Relaxed structures: V2CS

In V2CS, every S atom was replaced by O or Te. Each began in the structure of V2CS, and the atoms and the lattice relaxed within its symmetry.

V2CS (P63/mmc), relaxed in LDA (VASP):
{"group": "P6_3/mmc", "cell": {"a": 3.061, "c": 10.588}, "sites": [["C", "2a", 0, 0, 0], ["S", "2c", "1/3", "2/3", 0.25], ["V", "4f", "1/3", "2/3", 0.5952]]}

V2CS (P63/mmc), relaxed in MS-PBEl (VASP):
{"group": "P6_3/mmc", "cell": {"a": 3.132, "c": 10.629}, "sites": [["C", "2a", 0, 0, 0], ["S", "2c", "1/3", "2/3", 0.25], ["V", "4f", "1/3", "2/3", 0.5933]]}

V2CS (P63/mmc), relaxed in HSE06 (our DFT code):
{"group": "P6_3/mmc", "cell": {"a": 3.161, "c": 10.305}, "sites": [["C", "2a", 0, 0, 0], ["S", "2c", "1/3", "2/3", 0.25], ["V", "4f", "1/3", "2/3", 0.5885]]}

V2CS (P63/mmc), relaxed in HSE12s (our DFT code):
{"group": "P6_3/mmc", "cell": {"a": 3.158, "c": 10.256}, "sites": [["C", "2a", 0, 0, 0], ["S", "2c", "1/3", "2/3", 0.25], ["V", "4f", "1/3", "2/3", 0.5878]]}

V2CO (P63/mmc), relaxed in PBEsol (our DFT code):
{"group": "P6_3/mmc", "cell": {"a": 2.913, "c": 9.761}, "sites": [["C", "2a", 0, 0, 0], ["O", "2c", "1/3", "2/3", 0.25], ["V", "4f", "1/3", "2/3", 0.6068]]}

V2CO (P63/mmc), relaxed in LDA (VASP):
{"group": "P6_3/mmc", "cell": {"a": 2.898, "c": 9.683}, "sites": [["C", "2a", 0, 0, 0], ["O", "2c", "1/3", "2/3", 0.25], ["V", "4f", "1/3", "2/3", 0.608]]}

V2CO (P63/mmc), relaxed in MS-PBEl (VASP):
{"group": "P6_3/mmc", "cell": {"a": 2.948, "c": 9.822}, "sites": [["C", "2a", 0, 0, 0], ["O", "2c", "1/3", "2/3", 0.25], ["V", "4f", "1/3", "2/3", 0.6067]]}

V2CO (P63/mmc), relaxed in HSE06 (our DFT code):
{"group": "P6_3/mmc", "cell": {"a": 2.92, "c": 9.709}, "sites": [["C", "2a", 0, 0, 0], ["O", "2c", "1/3", "2/3", 0.25], ["V", "4f", "1/3", "2/3", 0.6049]]}

V2CTe (P63/mmc), relaxed in PBEsol (our DFT code):
{"group": "P6_3/mmc", "cell": {"a": 3.213, "c": 11.985}, "sites": [["C", "2a", 0, 0, 0], ["Te", "2c", "1/3", "2/3", 0.25], ["V", "4f", "1/3", "2/3", 0.5773]]}

V2CTe (P63/mmc), relaxed in LDA (VASP):
{"group": "P6_3/mmc", "cell": {"a": 3.199, "c": 11.888}, "sites": [["C", "2a", 0, 0, 0], ["Te", "2c", "1/3", "2/3", 0.25], ["V", "4f", "1/3", "2/3", 0.5778]]}

V2CTe (P63/mmc), relaxed in MS-PBEl (VASP):
{"group": "P6_3/mmc", "cell": {"a": 3.253, "c": 12.005}, "sites": [["C", "2a", 0, 0, 0], ["Te", "2c", "1/3", "2/3", 0.25], ["V", "4f", "1/3", "2/3", 0.5762]]}

V2CTe (P63/mmc), relaxed in HSE06 (our DFT code):
{"group": "P6_3/mmc", "cell": {"a": 3.278, "c": 11.681}, "sites": [["C", "2a", 0, 0, 0], ["Te", "2c", "1/3", "2/3", 0.25], ["V", "4f", "1/3", "2/3", 0.5738]]}

V2CTe (P63/mmc), relaxed in HSE12s (our DFT code):
{"group": "P6_3/mmc", "cell": {"a": 3.279, "c": 11.63}, "sites": [["C", "2a", 0, 0, 0], ["Te", "2c", "1/3", "2/3", 0.25], ["V", "4f", "1/3", "2/3", 0.5728]]}
